Relaxed structures from a DFT study of BuPO3H2 adsorbed on 4H-SiC(0001), with one OH on each top Si atom

They can include metastable forms and reference structures, such as a clean host or a free molecule. Learned potentials proposed many of the starting structures, and made any amorphous part.

A slab (C92H55O25PSi88), relaxed in r2SCAN+rVV10 with the first 66 atoms held:
261
Lattice="14.0911 0 0 -4.026 12.7843 0 0 0 35" pbc="T T F"
H 0 0 5
H 3.02 0.581 5
H 6.039 1.162 5
H 9.059 1.743 5
H 12.078 2.324 5
H 1.007 2.905 5
H 4.026 3.486 5
H 7.046 4.067 5
H 10.065 4.649 5
H -1.006 5.23 5
H 2.013 5.811 5
H 5.033 6.392 5
H 8.052 6.973 5
H 11.072 7.554 5
H 0 8.135 5
H 3.02 8.716 5
H 6.039 9.297 5
H 9.059 9.879 5
H -2.013 10.46 5
H 1.007 11.041 5
H 4.026 11.622 5
H 7.046 12.203 5
C 0 0 6.098
C 3.019 0.581 6.098
C 6.039 1.162 6.098
C 9.059 1.743 6.098
C 12.078 2.324 6.098
C 1.006 2.906 6.098
C 4.026 3.487 6.098
C 7.045 4.068 6.098
C 10.065 4.649 6.098
C -1.006 5.23 6.098
C 2.013 5.811 6.098
C 5.032 6.392 6.098
C 8.052 6.973 6.098
C 11.072 7.554 6.098
C 0 8.136 6.098
C 3.019 8.717 6.098
C 6.039 9.298 6.098
C 9.059 9.879 6.098
C -2.013 10.46 6.098
C 1.006 11.041 6.098
C 4.026 11.622 6.098
C 7.045 12.203 6.098
Si 9.394 0 6.729
Si 12.414 0.581 6.729
Si 1.342 1.162 6.729
Si 4.362 1.743 6.729
Si 7.381 2.324 6.729
Si 10.4 2.906 6.729
Si -0.671 3.487 6.729
Si 2.349 4.068 6.729
Si 5.368 4.649 6.729
Si 8.387 5.23 6.729
Si 11.407 5.811 6.729
Si 0.336 6.392 6.729
Si 3.355 6.973 6.729
Si 6.375 7.554 6.729
Si 9.394 8.136 6.729
Si -1.677 8.717 6.729
Si 1.342 9.298 6.729
Si 4.362 9.879 6.729
Si 7.381 10.46 6.729
Si 10.4 11.041 6.729
Si -0.671 11.622 6.729
Si 2.349 12.203 6.729
C 9.395 -0.001 8.617
C 12.413 0.581 8.616
C 1.343 1.162 8.616
C 4.361 1.745 8.617
C 7.382 2.324 8.616
C 10.4 2.906 8.616
C -0.67 3.485 8.615
C 2.348 4.07 8.618
C 5.369 4.648 8.617
C 8.387 5.231 8.616
C 11.408 5.811 8.616
C 0.335 6.393 8.618
C 3.356 6.973 8.618
C 6.374 7.555 8.616
C 9.394 8.135 8.615
C -1.677 8.717 8.618
C 1.343 9.297 8.618
C 4.36 9.879 8.618
C 7.382 10.459 8.616
C 10.401 11.041 8.617
C -0.67 11.622 8.617
C 2.347 12.204 8.617
Si -0.001 0.001 9.245
Si 3.02 0.58 9.245
Si 6.038 1.163 9.245
Si 9.06 1.742 9.245
Si 12.077 2.325 9.244
Si 1.007 2.905 9.245
Si 4.025 3.489 9.246
Si 7.046 4.066 9.245
Si 10.064 4.65 9.243
Si -1.006 5.228 9.243
Si 2.012 5.814 9.249
Si 5.033 6.39 9.245
Si 8.051 6.974 9.243
Si 11.072 7.554 9.243
Si 0.001 8.136 9.249
Si 3.019 8.715 9.248
Si 6.038 9.299 9.244
Si 9.061 9.878 9.245
Si -2.013 10.46 9.247
Si 1.006 11.039 9.248
Si 4.025 11.623 9.246
Si 7.047 12.202 9.245
C -0.001 0.002 11.128
C 3.022 0.579 11.128
C 6.037 1.165 11.127
C 9.062 1.74 11.127
C 12.076 2.326 11.126
C 1.01 2.903 11.128
C 4.024 3.491 11.13
C 7.049 4.064 11.127
C 10.063 4.651 11.125
C -1.003 5.224 11.123
C 2.011 5.817 11.136
C 5.035 6.388 11.129
C 8.05 6.976 11.126
C 11.073 7.552 11.124
C 0 8.137 11.135
C 3.021 8.713 11.135
C 6.039 9.3 11.127
C 9.064 9.876 11.128
C -2.012 10.462 11.132
C 1.008 11.037 11.132
C 4.024 11.625 11.129
C 7.05 12.199 11.128
Si 7.713 0.586 11.763
Si 10.741 1.156 11.762
Si -0.339 1.747 11.762
Si 2.688 2.321 11.764
Si 5.7 2.91 11.763
Si 8.728 3.481 11.761
Si 11.739 4.071 11.759
Si 0.674 4.645 11.764
Si 3.686 5.235 11.769
Si 6.715 5.806 11.761
Si 9.726 6.396 11.759
Si -1.341 6.965 11.758
Si 1.674 7.559 11.78
Si 4.703 8.13 11.76
Si 7.716 8.72 11.76
Si 10.743 9.293 11.765
Si -0.339 9.88 11.775
Si 2.687 10.458 11.766
Si 5.701 11.045 11.762
Si 8.728 11.617 11.763
Si -2.351 12.207 11.764
Si 0.674 12.781 11.762
C 11.727 4.073 13.649
C 9.715 6.399 13.649
C -1.34 6.952 13.636
C 4.71 8.12 13.648
C 0.675 12.773 13.65
C 7.704 0.591 13.653
C 10.743 1.144 13.653
C -0.35 1.751 13.653
C 2.69 2.312 13.655
C 5.69 2.914 13.655
C 8.73 3.47 13.653
C 0.678 4.636 13.652
C 3.677 5.239 13.665
C 6.719 5.794 13.653
C 1.672 7.566 13.691
C 7.71 8.723 13.65
C 10.748 9.282 13.659
C -0.347 9.879 13.672
C 2.689 10.452 13.657
C 5.692 11.048 13.653
C 8.732 11.605 13.655
C -2.361 12.211 13.655
Si 14.071 0.007 14.262
Si 3.022 0.563 14.261
Si 6.018 1.167 14.26
Si 9.063 1.722 14.262
Si 12.056 2.33 14.261
Si 1.008 2.886 14.262
Si 4.007 3.491 14.267
Si 7.051 4.045 14.263
Si 10.045 4.654 14.26
Si -1.005 5.207 14.258
Si 1.994 5.813 14.286
Si 5.041 6.37 14.262
Si 8.035 6.977 14.26
Si 11.078 7.527 14.258
Si -0.026 8.128 14.283
Si 3.04 8.713 14.261
Si 6.029 9.303 14.251
Si 9.068 9.855 14.265
Si -2.028 10.468 14.274
Si 1.007 11.026 14.272
Si 4.009 11.632 14.268
Si 7.051 12.18 14.263
O 13.949 -0.001 15.912
O 2.976 0.447 15.911
O 5.891 1.147 15.91
O 9.037 1.603 15.911
O 11.927 2.322 15.91
O 0.969 2.756 15.911
O 3.887 3.474 15.916
O 7.023 3.925 15.912
O 9.918 4.646 15.908
O -1.04 5.069 15.907
O 1.825 5.726 15.922
O 5.019 6.266 15.913
O 7.908 6.967 15.909
O 11.052 7.4 15.906
O -0.234 8.124 15.902
O 3.158 8.663 15.921
O 5.911 9.275 15.905
O 9.036 9.729 15.913
O -2.144 10.492 15.929
O 0.976 10.965 15.915
O 3.905 11.632 15.915
O 7.02 12.053 15.912
H 4.098 8.696 16.188
H 3.812 0.691 16.335
H 0.209 0.808 16.317
H 6.266 1.937 16.329
H 9.881 1.853 16.319
H 1.8 3.025 16.331
H 12.283 3.129 16.315
H 7.868 4.17 16.32
H 4.256 4.268 16.332
H -0.177 5.237 16.32
H 10.285 5.447 16.317
H 5.877 6.481 16.313
H -2.176 7.61 16.302
H 8.272 7.766 16.32
H 9.88 9.962 16.329
H 6.232 10.088 16.326
H -1.884 11.354 16.295
H 7.863 12.297 16.325
H 4.281 12.43 16.318
H 1.732 11.382 16.355
H 2.1 6.442 16.517
H 0.369 7.751 16.603
H 2.653 9.496 17.302
H -0.401 9.759 17.411
O 1.156 7.52 17.977
O 2.352 9.759 18.209
O -0.203 9.668 18.363
P 1.13 8.861 18.639
C 1.207 8.809 20.418
H 2.432 7.039 20.507
H 3.342 8.538 20.535
H 0.286 8.334 20.765
H 1.199 9.84 20.782
C 2.439 8.053 20.919
C 2.502 7.99 22.44
H 3.74 6.215 22.564
H 4.648 7.726 22.591
H 1.595 7.507 22.818
H 2.498 9.008 22.843
C 3.732 7.242 22.936
H 3.764 7.203 24.025

A slab (C92H55O25PSi88), relaxed in r2SCAN+rVV10 with the first 66 atoms held:
261
Lattice="14.0911 0 0 -4.026 12.7843 0 0 0 35" pbc="T T F"
H 0 0 5
H 3.02 0.581 5
H 6.039 1.162 5
H 9.059 1.743 5
H 12.078 2.324 5
H 1.007 2.905 5
H 4.026 3.486 5
H 7.046 4.067 5
H 10.065 4.649 5
H -1.006 5.23 5
H 2.013 5.811 5
H 5.033 6.392 5
H 8.052 6.973 5
H 11.072 7.554 5
H 0 8.135 5
H 3.02 8.716 5
H 6.039 9.297 5
H 9.059 9.879 5
H -2.013 10.46 5
H 1.007 11.041 5
H 4.026 11.622 5
H 7.046 12.203 5
C 0 0 6.098
C 3.019 0.581 6.098
C 6.039 1.162 6.098
C 9.059 1.743 6.098
C 12.078 2.324 6.098
C 1.006 2.906 6.098
C 4.026 3.487 6.098
C 7.045 4.068 6.098
C 10.065 4.649 6.098
C -1.006 5.23 6.098
C 2.013 5.811 6.098
C 5.032 6.392 6.098
C 8.052 6.973 6.098
C 11.072 7.554 6.098
C 0 8.136 6.098
C 3.019 8.717 6.098
C 6.039 9.298 6.098
C 9.059 9.879 6.098
C -2.013 10.46 6.098
C 1.006 11.041 6.098
C 4.026 11.622 6.098
C 7.045 12.203 6.098
Si 9.394 0 6.729
Si 12.414 0.581 6.729
Si 1.342 1.162 6.729
Si 4.362 1.743 6.729
Si 7.381 2.324 6.729
Si 10.4 2.906 6.729
Si -0.671 3.487 6.729
Si 2.349 4.068 6.729
Si 5.368 4.649 6.729
Si 8.387 5.23 6.729
Si 11.407 5.811 6.729
Si 0.336 6.392 6.729
Si 3.355 6.973 6.729
Si 6.375 7.554 6.729
Si 9.394 8.136 6.729
Si -1.677 8.717 6.729
Si 1.342 9.298 6.729
Si 4.362 9.879 6.729
Si 7.381 10.46 6.729
Si 10.4 11.041 6.729
Si -0.671 11.622 6.729
Si 2.349 12.203 6.729
C 9.395 -0.001 8.617
C 12.413 0.581 8.616
C 1.343 1.161 8.616
C 4.361 1.745 8.617
C 7.381 2.324 8.617
C 10.4 2.906 8.616
C -0.67 3.486 8.616
C 2.348 4.069 8.617
C 5.368 4.648 8.617
C 8.386 5.231 8.617
C 11.407 5.81 8.616
C 0.335 6.393 8.617
C 3.356 6.972 8.617
C 6.374 7.555 8.617
C 9.395 8.134 8.617
C -1.677 8.717 8.618
C 1.343 9.297 8.617
C 4.36 9.879 8.617
C 7.382 10.459 8.617
C 10.4 11.041 8.616
C -0.67 11.621 8.617
C 2.348 12.204 8.617
Si -0.001 0 9.244
Si 3.02 0.58 9.246
Si 6.038 1.163 9.246
Si 9.059 1.742 9.245
Si 12.077 2.325 9.244
Si 1.008 2.904 9.245
Si 4.024 3.488 9.247
Si 7.046 4.066 9.246
Si 10.063 4.65 9.245
Si -1.006 5.229 9.243
Si 2.012 5.812 9.247
Si 5.033 6.39 9.247
Si 8.051 6.974 9.245
Si 11.072 7.553 9.245
Si 0.001 8.136 9.248
Si 3.02 8.714 9.248
Si 6.038 9.298 9.245
Si 9.06 9.877 9.245
Si -2.014 10.46 9.245
Si 1.007 11.04 9.245
Si 4.025 11.623 9.245
Si 7.046 12.202 9.245
C 14.089 0.002 11.127
C 3.023 0.578 11.129
C 6.037 1.165 11.129
C 9.062 1.74 11.128
C 12.075 2.326 11.127
C 1.01 2.9 11.126
C 4.023 3.49 11.131
C 7.048 4.064 11.129
C 10.062 4.651 11.127
C -1.005 5.226 11.124
C 2.011 5.814 11.13
C 5.035 6.388 11.131
C 8.05 6.975 11.128
C 11.075 7.55 11.128
C 0.001 8.137 11.132
C 3.022 8.711 11.133
C 6.038 9.3 11.129
C 9.063 9.875 11.127
C -2.014 10.462 11.129
C 1.01 11.038 11.128
C 4.024 11.625 11.128
C 7.049 12.199 11.128
Si 7.712 0.585 11.763
Si 10.74 1.157 11.762
Si -0.34 1.746 11.761
Si 2.688 2.32 11.766
Si 5.699 2.91 11.765
Si 8.726 3.481 11.763
Si 11.738 4.071 11.761
Si 0.673 4.643 11.76
Si 3.684 5.234 11.771
Si 6.714 5.806 11.766
Si 9.726 6.396 11.762
Si -1.337 6.966 11.762
Si 1.676 7.555 11.776
Si 4.702 8.13 11.766
Si 7.714 8.72 11.762
Si 10.741 9.292 11.762
Si -0.338 9.882 11.764
Si 2.688 10.455 11.763
Si 5.7 11.045 11.763
Si 8.728 11.616 11.762
Si -2.352 12.207 11.762
Si 0.675 12.779 11.763
C 0.673 4.63 13.641
C 7.702 0.589 13.654
C 10.742 1.145 13.654
C -0.352 1.748 13.65
C 2.69 2.31 13.66
C 5.689 2.913 13.656
C 8.729 3.47 13.656
C 11.726 4.074 13.652
C 3.675 5.238 13.663
C 6.717 5.795 13.659
C 9.716 6.399 13.654
C -1.335 6.954 13.652
C 1.668 7.557 13.676
C 4.708 8.121 13.656
C 7.707 8.724 13.652
C 10.745 9.28 13.655
C -0.348 9.885 13.657
C 2.691 10.445 13.651
C 5.69 11.049 13.655
C 8.73 11.604 13.654
C -2.363 12.21 13.654
C 0.676 12.769 13.656
Si 14.07 0.006 14.261
Si 3.021 0.56 14.264
Si 6.018 1.169 14.263
Si 9.062 1.721 14.262
Si 12.057 2.33 14.26
Si 1.005 2.885 14.26
Si 4.006 3.494 14.273
Si 7.048 4.045 14.266
Si 10.044 4.654 14.262
Si -1.002 5.203 14.26
Si 1.988 5.803 14.29
Si 5.035 6.371 14.266
Si 8.032 6.979 14.265
Si 11.078 7.529 14.26
Si -0.02 8.136 14.264
Si 3.03 8.698 14.274
Si 6.024 9.304 14.259
Si 9.065 9.855 14.262
Si -2.032 10.466 14.262
Si 1.012 11.019 14.259
Si 4.005 11.628 14.263
Si 7.05 12.18 14.262
O 13.947 0.002 15.912
O 2.992 0.425 15.914
O 5.897 1.161 15.914
O 9.039 1.594 15.913
O 11.928 2.323 15.91
O 0.953 2.739 15.907
O 3.895 3.475 15.922
O 7.022 3.917 15.915
O 9.92 4.648 15.912
O -1.019 5.085 15.909
O 1.774 5.658 15.902
O 4.98 6.247 15.91
O 7.918 6.979 15.915
O 11.064 7.409 15.911
O -0.17 8.146 15.914
O 3.037 8.64 15.916
O 5.926 9.306 15.91
O 9.047 9.733 15.914
O -2.154 10.473 15.915
O 0.999 10.902 15.914
O 3.884 11.639 15.916
O 7.032 12.057 15.914
H 3.829 0.689 16.326
H 0.211 0.814 16.309
H 9.888 1.839 16.315
H 6.242 1.975 16.314
H 1.751 3.078 16.341
H 12.299 3.125 16.313
H 7.864 4.174 16.323
H 4.251 4.274 16.342
H -0.139 5.274 16.283
H 10.282 5.452 16.317
H -2.159 7.623 16.293
H 8.278 7.788 16.312
H 3.916 8.767 16.31
H 0.164 8.97 16.301
H 9.903 9.96 16.311
H 6.286 10.121 16.295
H 1.852 11.17 16.296
H -1.833 11.305 16.3
H 7.884 12.3 16.31
H 4.228 12.464 16.296
H 5.772 6.562 16.369
H 2.286 6.082 16.625
H 1.867 9.263 17.88
H -0.558 9.96 18.09
O 2.776 6.326 18.254
H 0.137 7.559 18.455
H -2.329 8.217 18.491
O 4.417 8.21 18.512
C 1.793 8.858 18.893
P 3.029 7.574 18.988
H 4.704 8.979 19.016
C -0.654 9.47 19.064
H -2.802 9.782 19.146
C 0.376 8.35 19.172
C -2.08 8.969 19.243
H 2.07 9.654 19.593
H -0.432 10.239 19.812
H 0.329 7.9 20.17
H -2.217 8.511 20.226
O 3.179 7.352 20.567
H 3.459 6.451 20.766

The free adsorbate (C4H11O3P), relaxed in r2SCAN+rVV10:
19
C4H11O3P
C -0.396 2.978 0.336
C 0.527 1.783 0.145
C -0.238 0.47 0.032
C 0.692 -0.729 -0.153
P -0.189 -2.266 -0.382
O -1.137 -2.349 -1.5
O 0.971 -3.372 -0.457
O -0.835 -2.481 1.065
H -1.091 3.072 -0.501
H -0.989 2.871 1.247
H 0.166 3.91 0.411
H 1.231 1.719 0.982
H 1.134 1.924 -0.756
H -0.847 0.322 0.929
H -0.933 0.518 -0.812
H 1.318 -0.6 -1.041
H 1.366 -0.847 0.701
H 0.874 -3.894 -1.262
H -1.625 -3.03 1.015
